Relaxed point defects in CdZn2O3 (Cmc21)

Each is one defect in a periodic cell, named by the atoms that it adds and removes. Nearby atoms may have rearranged, and its site needn't be the most stable one. Unless it was free, the lattice is the bulk crystal's, which may come from another functional.

O in place of one Zn atom (Cd12O37Zn23, charge -4), loosely relaxed in r2SCAN:
72
Lattice="10.1194 0 0 0 0 -10.6531 5.0597 8.749 -5.3266" pbc="T T T"
O 6.932 6.705 -13.99
O 13.316 6.725 -13.983
O 10.184 6.917 -13.697
Cd 5.08 7.684 -13.412
Zn 3.339 4.856 -13.288
Zn 6.849 4.857 -13.294
Zn 8.438 7.749 -13.317
Zn 11.878 7.797 -13.216
Cd 10.307 4.865 -12.871
O 10.233 2.903 -12.091
O 3.284 5.064 -11.393
O 8.215 7.979 -11.383
O 7.998 1.987 -11.254
O 6.813 4.919 -11.33
O 12.073 7.985 -11.268
O 5.13 7.581 -11.19
O 4.937 1.758 -11.048
Cd 10.107 1.212 -10.68
Zn 8.423 3.835 -10.726
Cd 4.94 3.948 -10.66
O 9.734 5.258 -10.698
Zn 3.31 0.752 -10.643
Zn 6.637 0.879 -10.567
Zn 6.859 6.757 -10.636
Zn 13.52 6.794 -10.597
Cd 10.127 7.306 -10.523
O 3.226 0.842 -8.686
O 8.25 3.776 -8.703
O 12.068 3.796 -8.653
O 6.983 6.781 -8.65
O 6.831 0.869 -8.599
O 13.455 6.82 -8.611
Cd 10.208 4.899 -8.457
O 10.107 1.125 -8.429
O 5.105 4.095 -8.416
O 10.19 7.185 -8.314
Zn 1.74 2.014 -8.072
Cd 5.001 1.943 -8.016
Zn 8.358 1.985 -8.024
Zn 3.332 4.935 -8.034
Zn 6.861 4.928 -8.004
Cd 5.21 7.867 -7.852
Zn 11.961 7.917 -7.925
Zn 8.39 7.95 -7.811
O 1.882 2.041 -6.102
O 8.289 2.102 -6.064
O 10.169 4.588 -6.099
O 3.257 4.956 -6.037
O 6.913 4.95 -6.028
O 8.517 7.571 -5.866
O 11.977 7.831 -5.948
O 5.107 1.783 -5.788
Cd 10.139 1.003 -5.564
O 5.055 7.575 -5.63
Zn 11.847 3.862 -5.405
Cd 5.084 3.964 -5.366
Zn 3.316 1.037 -5.298
Zn 8.484 3.935 -5.345
Cd 10.303 6.58 -5.273
Zn 6.828 6.799 -5.318
Zn 13.467 6.757 -5.29
Zn 6.885 1.075 -5.224
O 12.038 3.834 -3.471
O 3.297 0.968 -3.382
O 10.086 1.057 -3.435
O 8.367 3.935 -3.404
O 7.004 1.021 -3.276
O 5.103 4.063 -3.153
Cd 5.106 1.911 -2.633
Zn 1.567 2.055 -2.601
Zn 8.643 2.131 -2.548
O 1.822 0.786 -1.132

O in place of one Zn atom (Cd12O37Zn23, charge -1, atomic moments summing to 0.9 μB), loosely relaxed in r2SCAN:
72
Lattice="10.1194 0 0 0 0 -10.6531 5.0597 8.749 -5.3266" pbc="T T T"
O 6.891 6.702 -14.02
O 13.357 6.766 -14.049
O 10.153 6.892 -13.736
Zn 3.312 4.895 -13.383
Cd 5.068 7.758 -13.367
Zn 6.738 4.882 -13.309
Zn 8.407 7.724 -13.322
Zn 11.873 7.784 -13.31
O 1.979 1.92 -11.491
O 3.207 5.121 -11.49
O 8.248 2.011 -11.359
O 8.322 7.76 -11.35
O 6.706 4.953 -11.341
O 11.995 7.913 -11.347
O 9.811 4.664 -11.23
O 5.086 1.765 -11.056
O 5.095 7.71 -11.131
Zn 3.348 0.893 -10.669
Cd 10.231 1.308 -10.663
Cd 4.754 3.925 -10.724
Zn 13.511 6.818 -10.675
Cd 10.216 6.863 -10.737
Zn 6.799 0.907 -10.648
Zn 8.044 3.786 -10.638
Zn 6.753 6.79 -10.646
O 10.722 3.915 -10.425
O 3.222 0.807 -8.695
O 6.902 0.87 -8.68
O 8.207 3.802 -8.696
O 6.891 6.734 -8.674
O 13.421 6.791 -8.693
O 5.061 4.044 -8.495
O 10.161 6.889 -8.52
O 10.116 1.182 -8.425
Cd 5.041 1.892 -8.084
Cd 10.123 4.702 -8.115
Zn 8.372 1.97 -7.982
O 12.028 3.798 -7.986
Zn 6.743 4.904 -7.988
Zn 3.406 4.974 -7.986
Zn 8.446 7.731 -7.995
Cd 5.11 7.839 -7.97
Zn 11.861 7.778 -8.027
Zn 1.774 1.894 -7.949
O 11.974 7.852 -6.058
O 1.888 1.897 -5.955
O 8.243 2.086 -6.018
O 6.876 4.986 -6.023
O 3.367 5.06 -5.984
O 8.358 7.79 -6.025
O 5.06 1.75 -5.851
O 10.118 4.67 -5.788
O 5.116 7.795 -5.744
Zn 11.946 3.855 -5.634
Cd 10.091 1.103 -5.355
Cd 5.075 3.892 -5.357
Cd 10.189 6.805 -5.355
Zn 3.384 0.855 -5.326
Zn 6.783 0.985 -5.323
Zn 8.368 3.923 -5.332
Zn 6.779 6.832 -5.339
Zn 13.542 6.884 -5.343
O 12.048 3.772 -3.567
O 3.292 0.808 -3.37
O 6.893 0.886 -3.357
O 8.263 3.829 -3.342
O 10.131 1.232 -3.134
O 5.056 4.002 -3.146
Cd 10.229 4.693 -2.902
Zn 1.823 1.993 -2.743
Zn 8.377 1.979 -2.673
Cd 5.056 1.871 -2.635

O in place of one Zn atom (Cd12O37Zn23, charge -3, atomic moments summing to 0.9 μB), loosely relaxed in r2SCAN:
72
Lattice="10.1194 0 0 0 0 -10.6531 5.0597 8.749 -5.3266" pbc="T T T"
O 6.931 6.711 -13.99
O 13.314 6.736 -14.004
O 10.188 6.909 -13.698
Cd 5.073 7.687 -13.398
Zn 3.336 4.866 -13.319
Zn 6.838 4.864 -13.289
Zn 8.441 7.738 -13.304
Zn 11.881 7.816 -13.24
Cd 10.331 4.828 -12.93
O 10.484 2.859 -12.053
O 3.232 5.074 -11.425
O 8.22 7.933 -11.36
O 8.083 2.046 -11.281
O 6.727 4.946 -11.323
O 12.045 7.985 -11.285
O 5.096 7.621 -11.175
O 4.981 1.783 -11.069
O 9.743 5.096 -10.785
Zn 3.375 0.772 -10.636
Zn 6.695 0.926 -10.603
Cd 10.095 1.198 -10.614
Zn 8.253 3.887 -10.649
Cd 4.852 3.958 -10.637
Zn 6.795 6.779 -10.625
Zn 13.497 6.795 -10.622
Cd 10.139 7.175 -10.6
O 3.251 0.829 -8.681
O 8.233 3.794 -8.659
O 6.856 0.888 -8.632
O 12.07 3.777 -8.642
O 6.959 6.778 -8.643
O 13.428 6.808 -8.636
O 10.104 1.137 -8.391
O 5.099 4.091 -8.399
Cd 10.211 4.846 -8.437
O 10.18 7.123 -8.385
Zn 1.761 1.991 -8.061
Cd 5.024 1.935 -8
Zn 8.356 1.996 -7.982
Zn 3.324 4.934 -8.031
Zn 6.835 4.938 -7.957
Zn 11.929 7.895 -7.953
Cd 5.16 7.841 -7.881
Zn 8.417 7.901 -7.872
O 1.893 2.023 -6.089
O 10.166 4.613 -6.064
O 8.273 2.121 -6.024
O 3.253 4.981 -6.04
O 6.919 4.964 -5.986
O 11.97 7.865 -5.975
O 8.495 7.62 -5.913
O 5.098 1.785 -5.771
O 5.057 7.614 -5.655
Cd 10.13 1.038 -5.535
Zn 11.859 3.86 -5.434
Cd 5.071 3.969 -5.376
Zn 3.33 1.001 -5.307
Zn 8.489 3.951 -5.303
Cd 10.289 6.624 -5.283
Zn 6.823 6.819 -5.315
Zn 13.462 6.785 -5.309
Zn 6.865 1.06 -5.221
O 12.041 3.809 -3.492
O 3.277 0.961 -3.37
O 10.116 1.079 -3.384
O 7.004 1.008 -3.268
O 8.403 3.933 -3.338
O 5.103 4.068 -3.163
Cd 5.111 1.925 -2.656
Zn 1.671 2.016 -2.63
Zn 8.642 2.109 -2.56
O 1.837 0.877 -1.071

O in place of one Zn atom (Cd12O37Zn23, charge +1, atomic moments summing to 0.9 μB), loosely relaxed in r2SCAN:
72
Lattice="10.1194 0 0 0 0 -10.6531 5.0597 8.749 -5.3266" pbc="T T T"
O 13.313 6.691 -14.08
O 6.894 6.71 -14.026
O 10.116 6.913 -13.657
Cd 10.175 4.76 -13.358
Cd 5.031 7.677 -13.366
Zn 3.334 4.869 -13.333
Zn 6.784 4.879 -13.32
Zn 8.36 7.784 -13.312
Zn 11.873 7.787 -13.333
O 1.859 1.799 -11.437
O 8.301 2.011 -11.361
O 3.419 5.1 -11.445
O 12.009 7.917 -11.373
O 6.988 4.941 -11.346
O 8.299 7.854 -11.345
O 5.087 1.766 -11.138
O 5.12 7.663 -11.129
Zn 3.371 0.921 -10.68
Zn 6.799 0.927 -10.675
Cd 10.131 0.997 -10.696
Cd 5.055 3.924 -10.743
Zn 13.496 6.844 -10.678
Cd 10.181 6.984 -10.688
Zn 8.28 3.752 -10.559
O 10.29 4.627 -10.649
Zn 6.805 6.776 -10.649
O 11.533 3.992 -10.325
O 11.724 3.892 -8.839
O 3.218 0.873 -8.708
O 6.888 0.865 -8.707
O 6.893 6.703 -8.679
O 13.319 6.767 -8.717
O 8.188 3.774 -8.632
O 10.079 1.117 -8.463
O 4.985 4.032 -8.503
O 10.101 7.015 -8.481
Zn 1.695 1.895 -8.082
Zn 3.324 4.947 -8.096
Cd 5.064 7.764 -8.055
Cd 5.061 1.876 -8.041
Zn 8.357 1.931 -7.963
Zn 6.687 4.883 -7.979
Zn 8.362 7.823 -7.994
Zn 11.832 7.827 -7.996
Cd 9.896 4.928 -7.923
O 1.868 2.077 -6.142
O 3.167 4.942 -6.145
O 8.287 2.059 -6.006
O 6.878 4.931 -6.018
O 8.319 7.815 -6.022
O 11.947 7.848 -6.035
O 5.055 1.789 -5.814
O 5.057 7.576 -5.826
O 10.1 4.714 -5.74
Zn 3.319 0.968 -5.38
Cd 10.152 1.071 -5.404
Zn 11.843 3.874 -5.371
Cd 5.004 3.956 -5.394
Zn 13.447 6.765 -5.387
Zn 6.79 0.995 -5.329
Zn 8.357 3.875 -5.29
Zn 6.791 6.778 -5.347
Cd 10.142 6.88 -5.268
O 3.198 0.884 -3.419
O 6.888 0.907 -3.364
O 11.983 3.787 -3.399
O 8.321 3.825 -3.306
O 10.116 1.168 -3.183
O 5.074 4.045 -3.166
Cd 5.03 1.885 -2.726
Zn 1.733 1.966 -2.677
Zn 8.389 1.958 -2.687

Cd in place of one O atom (Cd13O35Zn24, charge +2), loosely relaxed in r2SCAN:
72
Lattice="10.1194 0 0 0 0 -10.6531 5.0597 8.749 -5.3266" pbc="T T T"
O 6.914 6.727 -13.99
O 13.291 6.735 -13.98
O 10.099 7.144 -13.926
Cd 9.877 5.012 -13.695
Zn 3.43 4.931 -13.376
Zn 6.795 4.888 -13.297
Cd 5.034 7.673 -13.338
Zn 8.385 7.847 -13.332
Zn 11.821 7.835 -13.285
Zn 11.621 4.04 -11.763
O 9.961 4.828 -11.407
O 8.256 7.918 -11.37
O 1.858 2.128 -11.27
O 8.278 2.074 -11.311
O 3.197 4.897 -11.324
O 6.897 4.977 -11.339
O 11.924 7.823 -11.319
O 5.061 1.786 -11.05
O 5.019 7.607 -11.107
Zn 3.361 0.907 -10.679
Cd 10.103 1.015 -10.72
Cd 5.112 3.959 -10.694
Zn 6.774 6.819 -10.678
Zn 6.815 0.963 -10.625
Zn 8.4 3.911 -10.649
Zn 13.42 6.757 -10.638
Cd 10.068 6.874 -10.62
Cd 2.24 3.375 -9.355
O 6.916 0.912 -8.666
O 3.134 1.019 -8.67
O 8.395 3.846 -8.673
O 6.903 6.707 -8.715
O 13.369 6.715 -8.66
O 10.106 1.095 -8.468
O 5.035 4.058 -8.435
O 10.144 6.885 -8.378
Cd 5.089 1.872 -7.992
Zn 8.403 1.99 -8.008
Cd 10.339 4.697 -7.981
Zn 6.842 4.869 -8.035
Cd 5.104 7.688 -7.971
Zn 8.397 7.724 -7.991
Zn 11.865 7.802 -8.008
Zn 3.473 5.034 -7.767
Zn 1.602 1.542 -7.581
O 6.9 4.961 -6.069
O 8.272 2.006 -6.047
O 8.236 7.871 -6.028
O 12.013 7.904 -6.045
O 3.229 4.927 -5.865
O 5.062 1.775 -5.774
O 1.779 1.981 -5.752
O 10.136 4.701 -5.711
O 5.064 7.597 -5.743
Cd 10.144 6.923 -5.514
Zn 8.36 3.844 -5.413
Zn 6.787 0.926 -5.335
Cd 5.137 3.916 -5.318
Zn 6.793 6.763 -5.303
Zn 13.441 6.825 -5.281
Zn 3.389 0.936 -5.227
Cd 9.973 0.965 -5.183
Zn 11.842 3.866 -5.206
O 6.936 0.872 -3.37
O 8.179 3.747 -3.441
O 3.29 0.852 -3.269
O 11.896 3.832 -3.162
O 5.077 4.025 -3.09
O 10.122 1.12 -2.972
Zn 1.764 1.865 -2.712
Cd 5.135 1.869 -2.639
Zn 8.373 1.987 -2.615

Cd in place of one O atom (Cd13O35Zn24, charge +4), loosely relaxed in r2SCAN:
72
Lattice="10.1194 0 0 0 0 -10.6531 5.0597 8.749 -5.3266" pbc="T T T"
O 6.882 6.803 -14.059
O 13.32 6.695 -13.944
O 10.084 7.13 -13.821
Cd 9.879 4.987 -13.586
Zn 6.825 4.982 -13.363
Zn 3.402 4.893 -13.343
Cd 5.018 7.711 -13.31
Zn 11.855 7.791 -13.264
Zn 8.354 7.862 -13.344
Zn 11.618 3.993 -11.637
O 7.052 5.095 -11.412
O 8.221 7.997 -11.402
O 1.877 2.087 -11.251
O 8.247 2.068 -11.327
O 10.01 4.832 -11.281
O 11.968 7.815 -11.309
O 3.237 4.821 -11.22
O 5.015 7.617 -11.081
O 5.012 1.788 -11.032
Cd 5.344 3.963 -10.966
Zn 3.352 0.779 -10.756
Cd 10.085 1.016 -10.739
Zn 8.422 3.891 -10.679
Zn 6.789 6.88 -10.665
Cd 10.049 6.95 -10.715
Zn 6.793 0.948 -10.642
Zn 13.436 6.728 -10.625
Cd 3.008 3.215 -9.574
O 6.951 0.843 -8.694
O 3.185 1.1 -8.7
O 8.229 3.781 -8.717
O 13.317 6.641 -8.652
O 6.852 6.673 -8.706
O 10.127 1.147 -8.502
O 4.891 3.96 -8.543
O 10.113 6.968 -8.472
Zn 6.701 4.835 -8.06
Zn 8.401 1.946 -8.011
Cd 5.056 7.761 -8.039
Zn 8.34 7.75 -8.031
Zn 11.854 7.781 -7.992
Cd 5.207 1.784 -7.884
Cd 9.81 4.944 -7.873
Zn 1.62 1.52 -7.638
Zn 3.685 5.166 -7.606
O 8.268 2.009 -6.061
O 6.826 4.909 -6.1
O 8.244 7.763 -6.063
O 11.983 7.873 -6.034
O 1.796 2.056 -5.848
O 3.247 4.909 -5.804
O 5.02 7.6 -5.815
O 5.09 1.766 -5.703
O 10.099 4.704 -5.711
Zn 8.312 3.826 -5.388
Zn 6.721 6.739 -5.37
Cd 10.154 6.926 -5.383
Zn 6.833 0.902 -5.299
Zn 3.359 0.995 -5.237
Cd 10.008 1.01 -5.227
Cd 5.13 3.878 -5.165
Zn 11.805 3.895 -5.184
Zn 13.43 6.845 -5.237
O 8.173 3.777 -3.437
O 6.948 0.848 -3.345
O 3.236 0.868 -3.284
O 11.876 3.85 -3.127
O 10.103 1.168 -3.016
O 5.097 4.011 -2.932
Cd 5.121 1.792 -2.653
Zn 1.733 1.895 -2.696
Zn 8.355 2.004 -2.627

Cd in place of one O atom (Cd13O35Zn24, charge +3, atomic moments summing to 0.7 μB), relaxed in r2SCAN:
72
Lattice="10.1194 0 0 0 0 -10.6531 5.0597 8.749 -5.3266" pbc="T T T"
O 6.897 6.759 -14.031
O 13.306 6.719 -13.935
O 10.084 7.136 -13.891
Cd 9.874 5.002 -13.635
Zn 8.364 7.87 -13.355
Zn 3.405 4.913 -13.335
Zn 6.808 4.93 -13.325
Cd 5.037 7.696 -13.313
Zn 11.824 7.819 -13.277
Zn 11.594 3.997 -11.689
O 6.956 5.027 -11.371
O 8.233 7.946 -11.398
O 1.871 2.112 -11.259
O 8.264 2.067 -11.327
O 9.97 4.831 -11.341
O 11.939 7.82 -11.315
O 3.189 4.85 -11.231
O 5.049 1.757 -11.06
O 5.013 7.613 -11.085
Cd 5.212 3.931 -10.84
Zn 3.352 0.863 -10.711
Cd 10.101 1.026 -10.722
Zn 8.393 3.895 -10.662
Zn 6.778 6.844 -10.669
Cd 10.052 6.919 -10.668
Zn 6.809 0.944 -10.64
Zn 13.423 6.75 -10.627
Cd 2.623 3.402 -9.39
O 6.927 0.881 -8.682
O 3.154 1.077 -8.693
O 8.33 3.822 -8.689
O 6.875 6.685 -8.707
O 13.355 6.687 -8.648
O 10.101 1.122 -8.478
O 4.93 4.002 -8.534
O 10.144 6.885 -8.421
Cd 5.139 1.836 -7.95
Zn 8.386 1.973 -8.007
Cd 10.215 4.728 -8.01
Zn 6.779 4.846 -8.05
Zn 8.389 7.706 -8.004
Cd 5.097 7.752 -8.007
Zn 11.861 7.788 -7.995
Zn 1.598 1.604 -7.646
Zn 3.644 5.15 -7.632
O 8.261 2.011 -6.052
O 6.845 4.927 -6.088
O 8.231 7.828 -6.042
O 11.996 7.872 -6.034
O 1.792 2.023 -5.814
O 10.134 4.689 -5.763
O 3.255 4.918 -5.802
O 5.035 7.606 -5.781
O 5.069 1.768 -5.745
Cd 10.134 6.903 -5.473
Zn 8.352 3.853 -5.428
Zn 6.802 0.915 -5.318
Zn 6.748 6.75 -5.346
Zn 3.366 0.954 -5.245
Cd 9.994 0.997 -5.219
Cd 5.145 3.881 -5.2
Zn 11.826 3.88 -5.183
Zn 13.437 6.844 -5.231
O 8.175 3.77 -3.459
O 6.941 0.854 -3.359
O 3.259 0.832 -3.29
O 11.884 3.842 -3.137
O 10.117 1.164 -3.006
O 5.075 4.01 -2.975
Zn 1.765 1.873 -2.693
Cd 5.117 1.811 -2.65
Zn 8.361 2.002 -2.633

Zn in place of one O atom (Cd12O35Zn25, charge +2), loosely relaxed in r2SCAN:
72
Lattice="10.1194 0 0 0 0 -10.6531 5.0597 8.749 -5.3266" pbc="T T T"
O 13.272 6.733 -14.045
O 6.901 6.752 -13.98
O 10.077 7.155 -13.942
Cd 9.91 5.016 -13.607
Zn 3.447 4.933 -13.414
Cd 4.994 7.676 -13.354
Zn 6.793 4.891 -13.314
Zn 11.818 7.832 -13.315
Zn 8.374 7.874 -13.348
Zn 11.717 4.129 -11.57
O 3.293 4.982 -11.405
O 6.891 4.978 -11.351
O 8.24 7.961 -11.385
O 8.274 2.085 -11.302
O 9.997 4.84 -11.341
O 11.92 7.839 -11.345
O 5.073 1.805 -11.068
O 1.874 2.187 -11.123
O 5.03 7.659 -11.116
Cd 10.086 0.994 -10.751
Zn 3.408 0.893 -10.707
Zn 6.769 6.826 -10.699
Zn 6.814 0.962 -10.628
Zn 8.398 3.922 -10.644
Cd 5.093 3.972 -10.647
Zn 13.432 6.798 -10.648
Cd 10.054 6.921 -10.623
Zn 2.169 2.998 -9.32
O 6.919 0.925 -8.664
O 3.081 1.122 -8.677
O 8.432 3.854 -8.668
O 6.911 6.714 -8.735
O 13.334 6.656 -8.679
O 10.126 1.115 -8.482
O 5.048 4.062 -8.403
O 10.142 6.854 -8.386
Cd 10.45 4.639 -8.079
Cd 5.091 1.879 -7.981
Zn 8.413 1.999 -8
Zn 6.872 4.878 -8.035
Cd 5.07 7.606 -7.973
Zn 8.404 7.718 -7.986
Zn 11.86 7.788 -8.021
Zn 3.289 4.855 -7.946
Zn 1.552 1.493 -7.462
O 6.921 4.97 -6.069
O 11.994 7.909 -6.058
O 8.289 2.007 -6.036
O 3.172 4.905 -5.983
O 8.244 7.864 -6.017
O 5.051 1.777 -5.76
O 10.152 4.669 -5.792
O 1.765 1.978 -5.67
O 5.058 7.58 -5.745
Cd 10.149 6.863 -5.536
Zn 8.381 3.858 -5.412
Cd 5.1 3.956 -5.42
Zn 13.424 6.783 -5.355
Zn 6.787 0.942 -5.343
Zn 6.791 6.763 -5.294
Zn 3.388 0.95 -5.166
Zn 11.833 3.883 -5.164
Cd 9.951 0.978 -5.083
O 6.954 0.865 -3.376
O 8.217 3.763 -3.43
O 3.282 0.873 -3.204
O 5.092 4.042 -3.184
O 11.888 3.841 -3.112
O 10.134 1.086 -2.865
Cd 5.159 1.907 -2.662
Zn 1.754 1.905 -2.646
Zn 8.373 1.995 -2.604

Zn in place of one O atom (Cd12O35Zn25, charge +4), loosely relaxed in r2SCAN:
72
Lattice="10.1194 0 0 0 0 -10.6531 5.0597 8.749 -5.3266" pbc="T T T"
O 6.878 6.858 -14.096
O 13.314 6.676 -13.957
O 10.077 7.09 -13.779
Cd 9.951 4.923 -13.507
Zn 6.882 5.035 -13.422
Zn 8.358 7.879 -13.352
Zn 3.378 4.886 -13.282
Cd 5.001 7.73 -13.322
Zn 11.856 7.787 -13.272
O 7.174 5.171 -11.466
Zn 11.672 3.976 -11.351
O 8.222 8.044 -11.412
O 8.21 2.078 -11.32
O 11.981 7.801 -11.311
O 1.934 2.081 -11.179
O 10.051 4.813 -11.213
Cd 5.461 4.067 -11.067
O 3.305 4.743 -11.129
O 5.003 7.613 -11.09
O 4.935 1.863 -11.017
Zn 3.313 0.669 -10.767
Cd 10.069 1.039 -10.732
Zn 8.435 3.888 -10.657
Zn 6.79 6.922 -10.671
Cd 10.036 6.965 -10.744
Zn 6.74 0.976 -10.623
Zn 13.438 6.705 -10.601
Zn 3.474 2.95 -9.838
O 3.224 1.176 -8.753
O 6.905 0.854 -8.676
O 8.183 3.776 -8.707
O 6.812 6.659 -8.716
O 4.821 3.889 -8.634
O 13.29 6.662 -8.637
O 10.115 1.167 -8.502
O 10.094 6.961 -8.507
Zn 6.632 4.816 -8.078
Zn 8.325 7.727 -8.061
Zn 8.381 1.941 -7.996
Cd 5.024 7.764 -8.033
Zn 11.813 7.778 -7.968
Cd 9.785 4.945 -7.888
Cd 5.198 1.79 -7.773
Zn 1.649 1.612 -7.734
Zn 3.602 5.078 -7.722
O 6.787 4.88 -6.115
O 8.261 7.681 -6.091
O 8.254 1.987 -6.043
O 11.936 7.897 -6.006
O 1.791 2.067 -5.905
O 3.215 4.923 -5.88
O 5.007 7.621 -5.808
O 10.088 4.674 -5.741
O 5.082 1.789 -5.606
Zn 8.299 3.819 -5.398
Zn 6.693 6.717 -5.405
Zn 6.831 0.88 -5.263
Zn 13.409 6.842 -5.265
Cd 10.16 6.86 -5.337
Zn 3.32 1.026 -5.209
Cd 10.031 1.022 -5.231
Zn 11.804 3.887 -5.189
Cd 5.069 3.929 -5.142
O 8.205 3.79 -3.444
O 3.196 0.864 -3.256
O 6.915 0.854 -3.309
O 11.911 3.84 -3.147
O 10.099 1.185 -2.996
O 5.122 4.061 -2.897
Cd 5.081 1.819 -2.67
Zn 1.723 1.932 -2.62
Zn 8.334 2.012 -2.627
